Relaxed structures from a DFT study of an adlayer of dmap on Al-terminated θ-CuAl2(001)

They can include metastable forms and reference structures, such as a clean host or a free molecule. Learned potentials proposed many of the starting structures, and made any amorphous part.

A slab (Al80C30Cu30H72N6O6), relaxed in rev-vdW-DF2 with the first 60 atoms held:
224
Lattice="13.5152 0 0 0 13.5152 0 0 0 27.5" pbc="T T F"
Al 2.275 0.068 6
Al 5.474 0.428 6
Al 13.447 2.275 6
Al 3.131 2.635 6
Al 7.681 2.771 6
Al 10.88 3.131 6
Al 5.338 4.978 6
Al 8.537 5.338 6
Al 13.087 5.474 6
Al 2.771 5.834 6
Al 10.744 7.681 6
Al 0.428 8.041 6
Al 4.978 8.177 6
Al 8.177 8.537 6
Al 2.635 10.384 6
Al 5.834 10.744 6
Al 10.384 10.88 6
Al 0.068 11.24 6
Al 8.041 13.087 6
Al 11.24 13.447 6
Cu 0 0 7.218
Cu 9.461 1.352 7.218
Cu 5.406 2.703 7.218
Cu 1.352 4.055 7.218
Cu 10.812 5.406 7.218
Cu 6.758 6.758 7.218
Cu 2.703 8.109 7.218
Cu 12.164 9.461 7.218
Cu 8.109 10.812 7.218
Cu 4.055 12.164 7.218
Al 3.987 0.924 8.435
Al 7.186 1.284 8.435
Al 11.736 1.419 8.435
Al 1.419 1.779 8.435
Al 9.393 3.627 8.435
Al 12.591 3.987 8.435
Al 3.627 4.122 8.435
Al 6.826 4.482 8.435
Al 1.284 6.33 8.435
Al 4.482 6.69 8.435
Al 9.033 6.826 8.435
Al 12.232 7.186 8.435
Al 6.69 9.033 8.435
Al 9.889 9.393 8.435
Al 0.924 9.529 8.435
Al 4.122 9.889 8.435
Al 12.096 11.736 8.435
Al 1.779 12.096 8.435
Al 6.33 12.232 8.435
Al 9.529 12.591 8.435
Cu 0 0 9.653
Cu 9.461 1.352 9.653
Cu 5.406 2.703 9.653
Cu 1.352 4.055 9.653
Cu 10.812 5.406 9.653
Cu 6.758 6.758 9.653
Cu 2.703 8.109 9.653
Cu 12.164 9.461 9.653
Cu 8.109 10.812 9.653
Cu 4.055 12.164 9.653
Al 5.579 0.406 10.657
Al 2.823 5.82 10.703
Al 10.659 7.725 10.74
Al 5.847 10.706 10.741
Al 10.403 10.928 10.728
Al 11.22 13.423 10.745
Al 2.299 0.133 10.756
Al 13.425 2.261 10.799
Al 3.117 2.629 10.839
Al 10.812 3.129 10.839
Al 5.342 5.008 10.764
Al 8.497 5.305 10.813
Al 13.103 5.443 10.847
Al 0.433 7.96 10.759
Al 4.985 8.141 10.806
Al 8.102 8.598 10.843
Al 7.653 2.77 10.872
Al 2.647 10.354 10.858
Al 0.086 11.233 10.857
Al 8.091 13.125 10.856
Cu 5.387 2.746 12.09
Cu 12.231 9.441 12.135
Cu 8.171 10.934 12.079
Cu 4.045 12.107 12.103
Cu 9.326 1.387 12.22
Cu 1.324 3.944 12.172
Cu 10.748 5.397 12.167
Cu 6.714 6.896 12.21
Cu 2.8 8.076 12.195
Cu 0.008 13.512 12.152
Al 4.092 0.886 12.885
Al 3.684 4.374 12.918
Al 12.284 7.131 12.926
Al 4.537 9.774 12.923
Al 6.35 12.463 12.898
Al 11.618 1.346 13.007
Al 12.472 3.811 12.971
Al 6.805 4.571 13.029
Al 9.054 7.028 12.959
Al 0.98 9.475 13.015
Al 9.951 9.48 13.016
Al 11.821 11.805 12.958
Al 1.788 12.1 12.973
Al 1.501 6.218 13.075
Al 9.276 3.678 13.301
Al 7.086 1.488 13.438
Al 1.121 1.778 13.439
Al 7.081 9.296 13.48
Al 9.348 12.685 13.459
Al 4.579 6.804 13.604
O 2.852 1.302 14.196
O 0.041 6.569 14.269
O 1.344 10.823 14.323
O 8.794 12.67 15.138
O 6.941 1.809 15.169
H 3.708 9.71 15.2
H 10.044 5.898 15.347
H 8.263 5.799 15.436
O 4.562 6.958 15.389
H 0.249 8.282 15.427
H 12.108 1.654 15.546
H 9.562 9.975 15.499
C 3.117 1.427 15.609
N 0.686 1.812 15.635
H 13.389 3.758 15.568
H 4.945 4.176 15.561
C 0.109 7.193 15.578
H 11.498 7.457 15.632
H 12.964 0.106 15.683
H 5.194 0.809 15.67
N 7.464 9.955 15.703
C 1.915 10.829 15.668
H 2.486 11.771 15.737
H 6.544 11.861 15.686
H 3.414 2.471 15.811
H 1.627 3.695 15.789
H 11.352 3.824 15.765
N 9.261 3.983 15.751
H 2.216 6.7 15.827
H 2.371 8.713 15.752
H 5.431 10.465 15.799
H 4.017 12.976 15.766
C 9.204 5.441 15.883
H 6.276 8.228 15.925
C 2.861 9.679 15.902
C 12.949 1.147 16.031
H 8.763 1.403 16.037
H 8.05 7.957 16.001
C 4.22 0.498 16.075
C 0.683 3.218 16.079
C 6.392 10.869 16.136
H 11.197 11.788 16.11
H 1.61 0.02 16.152
H 7.204 3.981 16.16
H 12.063 5.885 16.239
C 8.799 10.426 16.167
C 1.804 1.094 16.278
C 7.821 1.947 16.25
C 12.273 6.971 16.255
C 7.231 8.627 16.299
C 9.032 11.935 16.297
H 10.477 2.393 16.375
C 10.494 3.488 16.363
H 3.461 4.712 16.401
C 4.562 4.724 16.436
H 6.165 6.14 16.41
C 1.264 6.638 16.38
C 8.101 3.432 16.485
C 5.053 6.169 16.454
H 0.108 9.99 16.483
H 0.152 11.763 16.549
H 1.085 5.588 16.647
C 0.77 10.845 16.693
C 10.452 12.161 16.832
H 3.247 9.707 16.931
H 9.238 5.74 16.951
H 10.615 13.241 16.967
H 12.827 1.174 17.132
H 11.018 9.147 17.103
H 8.336 12.303 17.08
H 4.292 0.536 17.175
H 0.55 3.276 17.177
H 8.96 10.006 17.179
H 6.375 10.958 17.242
H 6.89 0.316 17.34
H 1.372 7.221 17.308
H 1.833 1.316 17.362
H 10.596 3.853 17.408
H 4.887 4.208 17.354
H 7.203 8.696 17.404
C 7.205 1.352 17.52
H 8.258 3.645 17.565
N 12.208 7.507 17.619
H 4.928 7.922 17.744
H 6.321 1.934 17.831
H 3.524 6.841 17.791
C 4.623 6.851 17.768
H 10.076 7.767 17.753
C 11.031 8.332 17.837
H 10.611 11.664 17.803
H 2.829 12.097 17.898
N 1.246 10.71 18.068
H 7.933 1.36 18.347
H 7.088 5.981 18.332
H 13.239 5.887 18.492
C 1.973 11.87 18.549
H 13.228 9.416 18.638
H 1.331 12.78 18.615
H 11.461 5.804 18.689
C 12.337 6.491 18.653
H 11.068 8.778 18.844
N 5.093 6.183 18.982
C 0.171 10.354 18.978
H 12.898 11.142 19.045
C 6.522 6.346 19.2
H 6.808 7.41 19.378
H 12.426 6.977 19.637
H 2.363 11.662 19.557
H 3.274 6.442 19.996
H 0.582 10.204 19.988
H 6.831 5.76 20.079
C 4.347 6.632 20.145
H 4.479 7.723 20.345
H 4.678 6.082 21.038

A slab (Al80C30Cu30H72N6O6), relaxed in rev-vdW-DF2 with the first 60 atoms held:
224
Lattice="13.5152 0 0 0 13.5152 0 0 0 27.5" pbc="T T F"
Al 2.275 0.068 6
Al 5.474 0.428 6
Al 13.447 2.275 6
Al 3.131 2.635 6
Al 7.681 2.771 6
Al 10.88 3.131 6
Al 5.338 4.978 6
Al 8.537 5.338 6
Al 13.087 5.474 6
Al 2.771 5.834 6
Al 10.744 7.681 6
Al 0.428 8.041 6
Al 4.978 8.177 6
Al 8.177 8.537 6
Al 2.635 10.384 6
Al 5.834 10.744 6
Al 10.384 10.88 6
Al 0.068 11.24 6
Al 8.041 13.087 6
Al 11.24 13.447 6
Cu 0 0 7.218
Cu 9.461 1.352 7.218
Cu 5.406 2.703 7.218
Cu 1.352 4.055 7.218
Cu 10.812 5.406 7.218
Cu 6.758 6.758 7.218
Cu 2.703 8.109 7.218
Cu 12.164 9.461 7.218
Cu 8.109 10.812 7.218
Cu 4.055 12.164 7.218
Al 3.987 0.924 8.435
Al 7.186 1.284 8.435
Al 11.736 1.419 8.435
Al 1.419 1.779 8.435
Al 9.393 3.627 8.435
Al 12.591 3.987 8.435
Al 3.627 4.122 8.435
Al 6.826 4.482 8.435
Al 1.284 6.33 8.435
Al 4.482 6.69 8.435
Al 9.033 6.826 8.435
Al 12.232 7.186 8.435
Al 6.69 9.033 8.435
Al 9.889 9.393 8.435
Al 0.924 9.529 8.435
Al 4.122 9.889 8.435
Al 12.096 11.736 8.435
Al 1.779 12.096 8.435
Al 6.33 12.232 8.435
Al 9.529 12.591 8.435
Cu 0 0 9.653
Cu 9.461 1.352 9.653
Cu 5.406 2.703 9.653
Cu 1.352 4.055 9.653
Cu 10.812 5.406 9.653
Cu 6.758 6.758 9.653
Cu 2.703 8.109 9.653
Cu 12.164 9.461 9.653
Cu 8.109 10.812 9.653
Cu 4.055 12.164 9.653
Al 2.304 0.146 10.747
Al 5.572 0.404 10.668
Al 2.832 5.819 10.701
Al 10.664 7.727 10.724
Al 5.847 10.705 10.74
Al 10.405 10.933 10.729
Al 13.428 2.262 10.802
Al 10.812 3.122 10.838
Al 5.35 5.003 10.77
Al 8.498 5.294 10.807
Al 13.104 5.443 10.848
Al 0.43 7.961 10.755
Al 4.991 8.139 10.809
Al 8.11 8.595 10.833
Al 0.08 11.238 10.848
Al 11.221 13.432 10.752
Al 3.121 2.637 10.856
Al 7.646 2.762 10.881
Al 2.649 10.351 10.854
Al 8.083 13.122 10.869
Cu 5.375 2.743 12.101
Cu 12.239 9.45 12.129
Cu 8.17 10.921 12.076
Cu 4.049 12.1 12.094
Cu 0.004 0.015 12.155
Cu 9.32 1.386 12.225
Cu 1.333 3.944 12.182
Cu 10.758 5.386 12.157
Cu 6.738 6.888 12.201
Cu 2.819 8.077 12.21
Al 4.091 0.866 12.909
Al 3.694 4.409 12.936
Al 9.079 7.017 12.935
Al 12.258 7.141 12.926
Al 4.555 9.769 12.938
Al 1.777 12.102 12.925
Al 6.341 12.432 12.932
Al 11.61 1.336 13.032
Al 12.471 3.8 12.963
Al 6.818 4.562 13.034
Al 1.47 6.234 13.043
Al 0.989 9.47 13.008
Al 9.964 9.47 13.002
Al 11.816 11.815 12.968
Al 9.296 3.674 13.309
Al 7.066 1.478 13.444
Al 1.148 1.781 13.465
Al 7.11 9.26 13.476
Al 9.332 12.682 13.451
Al 4.636 6.831 13.621
O 2.842 1.214 14.242
O 0.031 6.594 14.259
O 1.296 10.851 14.273
O 8.638 12.645 15.082
O 6.918 1.847 15.167
H 3.772 10.59 15.185
H 0.232 8.394 15.27
H 8.367 5.823 15.399
H 10.154 5.88 15.357
O 4.697 7.04 15.4
H 12.185 1.74 15.534
H 13.44 3.9 15.458
C 0.164 7.313 15.511
H 9.677 10.1 15.49
C 3.173 1.474 15.626
H 4.863 4.259 15.646
C 1.744 11.079 15.641
H 5.191 0.677 15.689
N 0.75 1.964 15.684
H 3.561 2.506 15.694
H 1.673 3.858 15.722
N 9.309 3.989 15.744
H 2.32 7.042 15.655
H 11.553 7.514 15.743
N 7.609 9.761 15.709
H 1.98 12.155 15.69
H 11.395 3.812 15.815
H 6.847 7.803 15.81
H 6.262 11.394 15.823
H 13.068 0.239 15.861
C 9.287 5.447 15.872
H 8.636 7.944 15.854
H 2.88 9.226 15.898
C 3.014 10.317 15.937
H 8.751 1.434 16.004
C 0.723 3.398 16.024
H 5.548 9.765 16.044
H 3.894 12.978 15.969
C 13.016 1.309 16.102
H 7.241 4.031 16.096
C 4.21 0.5 16.152
C 7.816 1.985 16.232
C 7.693 8.377 16.209
C 8.858 10.439 16.157
H 11.044 12.086 16.225
C 1.408 6.89 16.255
C 12.397 7.081 16.314
C 6.41 10.401 16.275
H 13.252 11.445 16.294
C 8.877 11.964 16.272
C 1.877 1.322 16.396
H 10.494 2.38 16.385
C 10.519 3.475 16.385
H 12.22 5.989 16.368
H 1.647 0.253 16.501
C 8.119 3.47 16.453
C 4.512 4.837 16.514
H 3.413 4.883 16.485
H 1.352 5.832 16.543
H 6.204 6.12 16.48
C 5.099 6.245 16.497
H 0.273 9.789 16.626
C 0.598 10.846 16.634
H 9.3 5.749 16.941
H 3.407 10.605 16.923
C 10.218 12.376 16.895
H 8.084 12.248 16.995
H 10.242 13.47 17.014
H 0.564 3.533 17.112
H 11.284 9.337 17.145
H 4.325 0.641 17.239
H 12.846 1.447 17.188
H 1.495 7.49 17.173
H 9.081 10.053 17.172
H 7.671 8.358 17.316
H 6.888 0.373 17.353
H 1.976 1.738 17.417
H 10.595 3.831 17.435
H 4.813 4.318 17.438
H 6.5 10.502 17.376
C 7.219 1.406 17.517
H 8.253 3.695 17.534
H 3.618 7.153 17.741
N 12.452 7.676 17.652
H 5.157 8.04 17.718
H 6.347 2.001 17.837
C 4.71 7.019 17.77
C 11.34 8.568 17.927
H 10.374 11.914 17.884
H 10.359 8.041 17.973
N 0.991 11.266 17.99
H 13.108 12.839 18.091
H 7.962 1.415 18.331
H 2.252 9.595 18.317
H 6.995 5.805 18.462
H 13.5 6.064 18.514
C 12.621 6.692 18.71
C 13.46 11.993 18.694
H 11.735 6.023 18.816
C 1.456 10.157 18.82
H 11.498 9.073 18.893
H 12.58 11.357 18.942
N 5.041 6.355 19.028
H 0.638 9.444 19.061
C 6.472 6.316 19.282
H 6.912 7.337 19.39
H 0.349 12.389 19.639
H 12.776 7.204 19.672
H 1.865 10.553 19.762
H 3.256 6.94 19.965
C 4.342 6.977 20.139
H 6.669 5.761 20.211
H 4.631 8.046 20.284
H 4.563 6.438 21.072

A slab (Al80C35Cu30H84N7O7), relaxed in rev-vdW-DF2 with the first 60 atoms held:
243
Lattice="13.5152 0 0 0 13.5152 0 0 0 27.5" pbc="T T F"
Al 2.275 0.068 6
Al 5.474 0.428 6
Al 13.447 2.275 6
Al 3.131 2.635 6
Al 7.681 2.771 6
Al 10.88 3.131 6
Al 5.338 4.978 6
Al 8.537 5.338 6
Al 13.087 5.474 6
Al 2.771 5.834 6
Al 10.744 7.681 6
Al 0.428 8.041 6
Al 4.978 8.177 6
Al 8.177 8.537 6
Al 2.635 10.384 6
Al 5.834 10.744 6
Al 10.384 10.88 6
Al 0.068 11.24 6
Al 8.041 13.087 6
Al 11.24 13.447 6
Cu 0 0 7.218
Cu 9.461 1.352 7.218
Cu 5.406 2.703 7.218
Cu 1.352 4.055 7.218
Cu 10.812 5.406 7.218
Cu 6.758 6.758 7.218
Cu 2.703 8.109 7.218
Cu 12.164 9.461 7.218
Cu 8.109 10.812 7.218
Cu 4.055 12.164 7.218
Al 3.987 0.924 8.435
Al 7.186 1.284 8.435
Al 11.736 1.419 8.435
Al 1.419 1.779 8.435
Al 9.393 3.627 8.435
Al 12.591 3.987 8.435
Al 3.627 4.122 8.435
Al 6.826 4.482 8.435
Al 1.284 6.33 8.435
Al 4.482 6.69 8.435
Al 9.033 6.826 8.435
Al 12.232 7.186 8.435
Al 6.69 9.033 8.435
Al 9.889 9.393 8.435
Al 0.924 9.529 8.435
Al 4.122 9.889 8.435
Al 12.096 11.736 8.435
Al 1.779 12.096 8.435
Al 6.33 12.232 8.435
Al 9.529 12.591 8.435
Cu 0 0 9.653
Cu 9.461 1.352 9.653
Cu 5.406 2.703 9.653
Cu 1.352 4.055 9.653
Cu 10.812 5.406 9.653
Cu 6.758 6.758 9.653
Cu 2.703 8.109 9.653
Cu 12.164 9.461 9.653
Cu 8.109 10.812 9.653
Cu 4.055 12.164 9.653
Al 13.368 2.281 10.713
Al 2.854 5.791 10.668
Al 2.595 10.416 10.675
Al 10.413 10.955 10.693
Al 0.097 11.238 10.746
Al 5.488 0.468 10.83
Al 3.125 2.646 10.832
Al 7.684 2.771 10.765
Al 5.367 4.949 10.799
Al 8.533 5.285 10.776
Al 13.092 5.467 10.818
Al 10.717 7.694 10.791
Al 0.448 7.988 10.837
Al 4.965 8.155 10.841
Al 8.209 8.539 10.807
Al 5.783 10.686 10.79
Al 8.014 13.12 10.815
Al 2.25 0.064 10.854
Al 10.819 3.124 10.87
Al 11.261 13.502 10.857
Cu 1.344 4.04 12.083
Cu 10.795 5.39 12.149
Cu 2.733 8.112 12.077
Cu 12.219 9.357 12.127
Cu 8.028 10.8 12.134
Cu 4.027 12.231 12.148
Cu 9.48 1.334 12.2
Cu 5.347 2.759 12.191
Cu 6.745 6.757 12.169
Cu 13.502 13.458 12.162
Al 12.548 3.726 12.91
Al 4.384 6.325 12.94
Al 1.057 9.797 12.896
Al 6.331 12.386 12.911
Al 3.818 1.02 13.005
Al 1.314 1.789 13.03
Al 7.035 4.436 13.028
Al 1.545 6.251 13.006
Al 9.048 6.899 12.993
Al 12.35 7.066 12.994
Al 6.523 9.036 12.982
Al 12.12 11.626 13.016
Al 9.656 12.487 12.965
Al 9.976 9.636 13.055
Al 3.856 10.027 13.06
Al 7.268 1.588 13.212
Al 11.717 1.267 13.379
Al 9.541 3.574 13.428
Al 1.843 12.303 13.544
Al 3.352 3.894 13.582
O 0.215 6.705 14.242
O 6.796 0.072 14.308
O 9.449 8.3 14.274
O 5.175 9.437 14.283
O 10.304 3.708 15.034
H 4.186 7.825 15.174
H 13.038 9.017 15.163
H 7.385 11.023 15.205
O 1.719 12.259 15.303
H 5.802 3.612 15.428
O 3.086 3.882 15.35
H 9.833 5.888 15.404
H 12.118 5.012 15.49
H 1.176 5.372 15.499
H 11.13 7.995 15.479
C 4.732 8.739 15.493
H 3.621 0.607 15.645
N 11.682 1.148 15.587
H 9.58 1.158 15.644
H 0.223 1.578 15.624
C 0.431 6.185 15.607
C 10.031 8.041 15.591
H 2.938 9.954 15.604
H 12.849 12.882 15.572
C 7.29 13.141 15.617
H 8.395 13.174 15.567
H 12.697 3.004 15.739
H 6.458 7.508 15.718
H 5.774 11.616 15.693
H 11.083 12.633 15.713
H 1.892 7.735 15.912
H 0.826 9.97 15.924
H 9.78 10.148 15.897
C 6.854 11.718 15.873
H 4.262 5.469 15.987
H 8.374 6.736 15.997
C 9.472 6.71 16.043
C 11.924 13.267 16.029
C 12.812 1.967 16.066
C 13.427 9.377 16.128
C 10.404 1.605 16.223
C 12.676 5.633 16.205
C 3.781 9.644 16.244
C 10.218 3.119 16.297
H 8.058 3.295 16.34
C 3.987 4.432 16.299
C 5.964 8.308 16.293
H 6.669 9.16 16.339
H 5.686 0.758 16.401
C 5.237 3.574 16.375
H 1.317 0.392 16.486
H 7.241 1.589 16.493
H 12.04 6.455 16.549
C 1.063 7.268 16.485
C 9.691 9.227 16.505
C 1.969 13.016 16.464
C 3.398 13.513 16.538
C 6.742 0.613 16.649
H 4.916 2.542 16.55
H 12.661 10.038 16.561
H 4.284 10.557 16.591
H 4.107 12.673 16.58
H 8.622 9.147 16.81
H 1.767 2.718 16.912
H 11.04 3.526 16.922
H 7.048 11.446 16.92
C 8.912 3.483 17.005
N 0.134 8.252 17.026
H 12.935 5.023 17.088
H 9.76 6.471 17.072
H 3.371 9.108 17.111
H 12.022 13.239 17.131
H 12.883 1.916 17.168
H 5.902 3.869 17.2
H 6.437 5.905 17.245
H 10.377 1.197 17.251
H 8.906 4.551 17.251
H 1.526 6.745 17.336
H 3.534 0.639 17.421
H 2.442 5.173 17.646
N 5.631 7.808 17.633
H 10.291 11.483 17.615
H 0.531 11.854 17.555
C 3.373 4.571 17.701
N 10.558 9.409 17.671
H 2.178 11.23 17.666
C 1.582 12.16 17.682
H 8.72 12.848 17.832
H 8.774 2.919 17.94
N 6.801 0.166 18.041
C 1.808 2.783 18.007
C 6.443 6.667 18.034
H 7.498 6.943 18.25
H 11.078 7.438 18.229
H 0.98 3.456 18.349
H 4.091 5.155 18.298
C 10.218 10.654 18.333
H 1.658 1.782 18.443
N 3.108 3.309 18.39
C 0.5 8.681 18.366
H 1.505 9.153 18.43
H 5.093 9.709 18.412
C 8.147 13.459 18.538
H 5.074 1.272 18.571
C 10.557 8.315 18.632
H 8.707 0.89 18.71
C 5.709 8.838 18.664
H 13.28 9.418 18.721
H 6.754 9.193 18.822
H 9.186 10.652 18.755
C 6.09 1.074 18.934
H 6.604 2.058 19.037
H 6.025 6.222 18.951
H 9.531 8.023 18.955
N 1.741 12.86 18.965
H 0.487 7.818 19.053
H 3.815 12.503 19.066
H 10.922 10.847 19.157
H 13.204 13.206 19.251
H 11.11 8.634 19.527
H 8.101 12.923 19.5
H 5.344 8.428 19.618
C 2.92 12.423 19.698
C 3.204 3.442 19.833
C 0.553 12.799 19.798
H 6.028 0.621 19.936
H 2.837 11.366 20.045
H 4.214 3.775 20.118
H 0.299 11.763 20.124
H 2.466 4.171 20.25
H 3.014 2.466 20.306
H 3.07 13.061 20.583
H 0.699 13.41 20.702

A slab (Al80C35Cu30H84N7O7), relaxed in rev-vdW-DF2 with the first 60 atoms held:
243
Lattice="13.5152 0 0 0 13.5152 0 0 0 27.5" pbc="T T F"
Al 2.275 0.068 6
Al 5.474 0.428 6
Al 13.447 2.275 6
Al 3.131 2.635 6
Al 7.681 2.771 6
Al 10.88 3.131 6
Al 5.338 4.978 6
Al 8.537 5.338 6
Al 13.087 5.474 6
Al 2.771 5.834 6
Al 10.744 7.681 6
Al 0.428 8.041 6
Al 4.978 8.177 6
Al 8.177 8.537 6
Al 2.635 10.384 6
Al 5.834 10.744 6
Al 10.384 10.88 6
Al 0.068 11.24 6
Al 8.041 13.087 6
Al 11.24 13.447 6
Cu 0 0 7.218
Cu 9.461 1.352 7.218
Cu 5.406 2.703 7.218
Cu 1.352 4.055 7.218
Cu 10.812 5.406 7.218
Cu 6.758 6.758 7.218
Cu 2.703 8.109 7.218
Cu 12.164 9.461 7.218
Cu 8.109 10.812 7.218
Cu 4.055 12.164 7.218
Al 3.987 0.924 8.435
Al 7.186 1.284 8.435
Al 11.736 1.419 8.435
Al 1.419 1.779 8.435
Al 9.393 3.627 8.435
Al 12.591 3.987 8.435
Al 3.627 4.122 8.435
Al 6.826 4.482 8.435
Al 1.284 6.33 8.435
Al 4.482 6.69 8.435
Al 9.033 6.826 8.435
Al 12.232 7.186 8.435
Al 6.69 9.033 8.435
Al 9.889 9.393 8.435
Al 0.924 9.529 8.435
Al 4.122 9.889 8.435
Al 12.096 11.736 8.435
Al 1.779 12.096 8.435
Al 6.33 12.232 8.435
Al 9.529 12.591 8.435
Cu 0 0 9.653
Cu 9.461 1.352 9.653
Cu 5.406 2.703 9.653
Cu 1.352 4.055 9.653
Cu 10.812 5.406 9.653
Cu 6.758 6.758 9.653
Cu 2.703 8.109 9.653
Cu 12.164 9.461 9.653
Cu 8.109 10.812 9.653
Cu 4.055 12.164 9.653
Al 13.367 2.273 10.71
Al 7.695 2.786 10.73
Al 8.533 5.283 10.729
Al 2.836 5.795 10.667
Al 2.613 10.405 10.699
Al 10.414 10.956 10.701
Al 0.114 11.227 10.734
Al 5.502 0.47 10.828
Al 3.119 2.643 10.821
Al 10.823 3.119 10.834
Al 5.352 4.966 10.785
Al 10.697 7.667 10.791
Al 0.442 7.984 10.822
Al 4.958 8.174 10.845
Al 8.187 8.523 10.819
Al 5.792 10.712 10.828
Al 8.027 13.122 10.815
Al 11.27 13.495 10.834
Al 2.276 0.05 10.856
Al 13.085 5.448 10.851
Cu 1.304 4.023 12.087
Cu 2.711 8.112 12.067
Cu 12.201 9.368 12.111
Cu 0.033 13.422 12.149
Cu 9.513 1.341 12.184
Cu 5.337 2.796 12.171
Cu 10.828 5.325 12.176
Cu 6.725 6.779 12.175
Cu 8.037 10.797 12.182
Cu 4.073 12.222 12.181
Al 12.507 3.615 12.937
Al 4.365 6.33 12.926
Al 1.019 9.79 12.923
Al 3.858 1.025 13.015
Al 1.363 1.759 12.986
Al 7.058 4.46 12.996
Al 1.54 6.228 13.025
Al 9.014 6.659 13.038
Al 12.339 7.096 12.964
Al 6.477 9.062 13.015
Al 9.917 9.419 12.955
Al 12.119 11.619 12.997
Al 6.391 12.468 12.956
Al 9.68 12.487 12.951
Al 3.792 10.018 13.138
Al 7.295 1.696 13.153
Al 11.746 1.089 13.423
Al 9.568 3.522 13.531
Al 3.323 3.887 13.546
Al 1.892 12.288 13.566
O 0.223 6.829 14.222
O 9.552 8.043 14.217
O 6.836 0.277 14.301
O 5.12 9.414 14.351
H 2.983 7.844 15.061
H 7.198 11.407 15.213
H 8.626 0.005 15.301
O 9.707 3.402 15.301
O 3.02 3.881 15.304
O 1.688 12.42 15.315
H 0.541 0.778 15.5
H 5.773 3.873 15.537
H 7.904 8.128 15.484
H 8.968 10.364 15.475
N 11.959 0.832 15.575
H 13.378 2.43 15.581
H 5.394 7.745 15.56
C 9.009 8.201 15.554
C 4.872 8.719 15.631
H 12.796 12.393 15.584
C 7.547 13.505 15.553
H 11.727 3.399 15.677
H 0.073 4.62 15.726
C 0.284 6.747 15.676
H 12.039 5.526 15.755
H 4.066 5.588 15.823
H 9.537 6.12 15.828
H 12.248 8.227 15.808
C 3.392 8.498 15.843
H 2.845 9.456 15.822
H 4.229 12.313 15.834
H 11.006 12.456 15.773
H 3.895 0.54 15.86
C 13.274 1.403 15.949
H 1.355 6.661 15.924
H 0.372 8.899 15.951
H 10.503 9.676 16.042
C 7.138 12.143 16.032
C 11.956 12.936 16.043
H 9.929 1.079 16.068
C 10.785 3.052 16.136
C 13.073 5.505 16.131
C 9.409 9.563 16.083
C 3.838 4.573 16.232
H 6.131 1.338 16.345
C 10.888 1.533 16.341
C 13.237 8.046 16.266
H 7.784 1.992 16.422
C 5.141 3.823 16.44
C 9.507 7.049 16.437
H 6.117 12.196 16.41
C 3.743 13.113 16.413
H 7.028 6.077 16.512
H 5.128 10.625 16.482
C 2.265 12.795 16.544
C 7.17 1.075 16.579
H 4.897 2.772 16.631
H 6.578 9.6 16.627
C 5.47 9.611 16.719
H 10.54 7.249 16.763
H 3.227 8.044 16.83
H 1.765 0.193 16.914
H 7.774 11.796 16.855
H 13.373 1.401 17.049
H 2.649 2.309 17.105
H 9.071 9.678 17.125
H 12.087 12.917 17.143
H 8.111 4.846 17.2
H 13.043 5.441 17.227
H 5.708 4.196 17.303
H 2.042 5.032 17.345
H 11.079 1.308 17.408
H 10.571 4.811 17.378
C 7.654 5.837 17.388
H 2.708 10.864 17.426
H 0.976 11.281 17.361
H 4.216 13.203 17.404
C 10.637 3.726 17.497
C 3.11 4.809 17.568
N 8.635 6.892 17.599
C 1.99 11.687 17.576
N 13.067 7.98 17.718
H 11.37 9.222 17.814
H 5.095 7.248 17.906
H 9.084 13.208 17.853
N 7.18 0.602 17.966
H 9.724 3.377 18.005
H 3.546 5.708 18.036
H 12.911 10.107 17.994
H 11.502 3.502 18.143
H 1.284 6.841 18.126
N 5.053 9.348 18.095
C 2.443 2.567 18.152
H 1.346 2.768 18.241
H 1.538 8.609 18.249
C 12.382 9.158 18.23
H 6.996 5.76 18.265
C 0.814 7.785 18.425
C 8.504 0.358 18.51
H 5.398 1.609 18.486
N 3.228 3.727 18.538
C 5.485 8.038 18.564
H 6.592 7.955 18.579
H 0.841 0.296 18.724
H 9.091 1.292 18.653
H 5.247 11.378 18.66
C 6.428 1.484 18.846
H 2.692 1.711 18.798
H 6.88 2.5 18.932
C 9.294 6.821 18.894
H 6.726 10.399 18.929
H 10.01 7.649 18.993
C 5.611 10.384 18.961
N 2.114 12.139 18.964
H 9.84 5.874 19.083
H 12.298 9.082 19.325
H 0.03 12.363 19.397
C 0.981 12.949 19.387
H 0.616 7.731 19.506
H 3.049 10.34 19.52
H 8.409 13.382 19.491
H 5.096 7.862 19.579
H 8.537 6.932 19.688
H 6.393 1.043 19.855
C 2.873 4.163 19.877
C 2.276 11.024 19.89
H 1.807 4.488 19.956
H 5.306 10.201 20.002
H 1.335 10.443 20.02
H 3.512 5.005 20.183
H 1.154 13.33 20.405
H 3.024 3.335 20.587
H 2.573 11.404 20.881
